Relaxed surfaces of TiTe3 (P21/m)

Miller indices refer to the conventional cell with roughly a = 5.8 Å, b = 3.7 Å, c = 9.9 Å, beta = 97.8°. A slab's termination, or an adsorbate's site, needn't be the most stable one. Unless it was free, the lattice is the bulk crystal's, which may come from another functional.

A (10-2) slab (18 Te and 6 Ti atoms), relaxed in r2SCAN+rVV10:
24
Lattice="3.7488 0 0 0 14.2632 0 0 0 27.5177" pbc="T T F"
Te 2.812 4.897 7.432
Te 0.937 7.664 8.41
Te 2.812 2.789 9.18
Ti 0.937 4.893 9.545
Te 0.937 11.092 9.657
Ti 2.812 8.979 10.013
Te 2.812 6.295 11.145
Te 2.812 0.498 11.448
Te 0.937 9.614 12.011
Te 0.937 3.546 12.396
Te 2.812 12.886 13.461
Ti 0.937 0.727 13.593
Ti 2.812 5.048 13.925
Te 0.937 7.153 14.056
Te 2.812 2.229 15.121
Te 2.812 10.425 15.507
Te 0.937 5.277 16.07
Te 0.937 13.743 16.373
Ti 0.937 11.06 17.505
Te 2.812 8.946 17.861
Ti 2.812 0.882 17.972
Te 0.937 2.987 18.337
Te 2.812 12.375 19.108
Te 0.937 0.878 20.085

A (10-1) slab (18 Te and 6 Ti atoms), relaxed in r2SCAN+rVV10:
24
Lattice="3.7488 0 0 0 10.8171 0 0 0 28.4767" pbc="T T F"
Te 0.937 4.329 7.509
Te 0.937 7.977 7.463
Te 2.812 1.389 7.581
Ti 2.812 6.131 8.54
Ti 0.937 2.174 9.557
Te 2.812 0.111 10.01
Te 0.937 7.42 10.192
Te 2.812 4.049 10.562
Te 0.937 1.944 12.719
Te 2.812 9.661 12.947
Te 0.937 5.908 12.991
Ti 2.812 3.889 13.601
Ti 0.937 10.563 14.876
Te 0.937 4.79 15.53
Te 2.812 8.544 15.486
Te 2.812 1.691 15.758
Te 0.937 10.402 17.914
Te 2.812 7.032 18.285
Te 0.937 3.524 18.467
Ti 2.812 1.46 18.919
Ti 0.937 8.321 19.937
Te 0.937 2.245 20.896
Te 2.812 6.475 21.014
Te 2.812 10.122 20.968
